Relaxed point defects in Cu2MgSiSe4 (Pmn21)

Each is one defect in a periodic cell, named by the atoms that it adds and removes. Nearby atoms may have rearranged, and its site needn't be the most stable one. Unless it was free, the lattice is the bulk crystal's, which may come from another functional.

One Cu vacancy (Cu15Mg8Se32Si8), relaxed in r2SCAN:
63
Lattice="7.9548 6.7819 -6.5145 15.9095 0 -13.0289 -15.9095 -13.5638 0" pbc="T T T"
Se 11.933 -2.403 -17.025
Se 19.894 4.39 -17.01
Mg 8.032 -4.461 -16.416
Cu 5.965 -7.979 -16.292
Cu 13.89 -1.197 -16.28
Mg 15.935 2.333 -16.268
Se 3.982 -4.704 -14.037
Se 11.943 2.057 -14.046
Se 1.83 -7.87 -13.882
Se 6.085 -7.881 -13.884
Se 9.784 -1.085 -13.895
Se 14.068 -1.08 -13.882
Se 7.951 -4.395 -13.797
Se 15.998 2.389 -13.697
Mg 3.949 -9.224 -13.12
Mg 11.934 -2.335 -13.089
Si 7.94 -2.207 -13.088
Cu 13.993 1.236 -13.055
Si 15.883 4.561 -13.1
Cu 1.971 -5.586 -13.041
Cu 5.989 -5.587 -13.035
Cu 9.928 1.202 -13.034
Se -0.021 -8.834 -10.79
Se 7.954 -2.083 -10.785
Se -2.126 -12.475 -10.641
Se 2.15 -5.703 -10.637
Se 5.836 -5.688 -10.631
Se 10.102 1.079 -10.633
Se 3.965 -2.381 -10.511
Se 11.919 4.396 -10.506
Cu -2.018 -7.98 -9.758
Cu 2.003 -7.998 -9.787
Si 3.988 -4.576 -9.832
Mg 0.006 -4.441 -9.84
Cu 5.946 -1.192 -9.789
Cu 9.958 -1.211 -9.765
Si 11.945 2.198 -9.824
Mg 7.961 2.348 -9.839
Se -4.085 -4.81 -7.534
Se 3.973 2.07 -7.51
Se -1.85 -7.85 -7.359
Se -6.153 -7.803 -7.352
Se 1.822 -1.071 -7.385
Se 6.098 -1.069 -7.385
Se -0.008 -4.393 -7.241
Se 7.943 2.375 -7.247
Mg -4.042 -9.08 -6.608
Mg 3.966 -2.338 -6.593
Si -0.012 -2.193 -6.571
Si 7.983 4.586 -6.595
Cu -2.034 -5.527 -6.532
Cu 1.962 1.212 -6.508
Cu 5.974 1.201 -6.508
Se -7.943 -8.852 -4.281
Se -0.003 -2.05 -4.271
Se -5.761 -5.683 -4.217
Se -10.085 -12.483 -4.115
Se -2.129 -5.685 -4.12
Se 2.151 1.089 -4.123
Si -11.914 -11.371 -3.266
Cu -5.955 -7.904 -3.281
Si -4.004 -4.61 -3.303
Cu 1.994 -1.192 -3.214
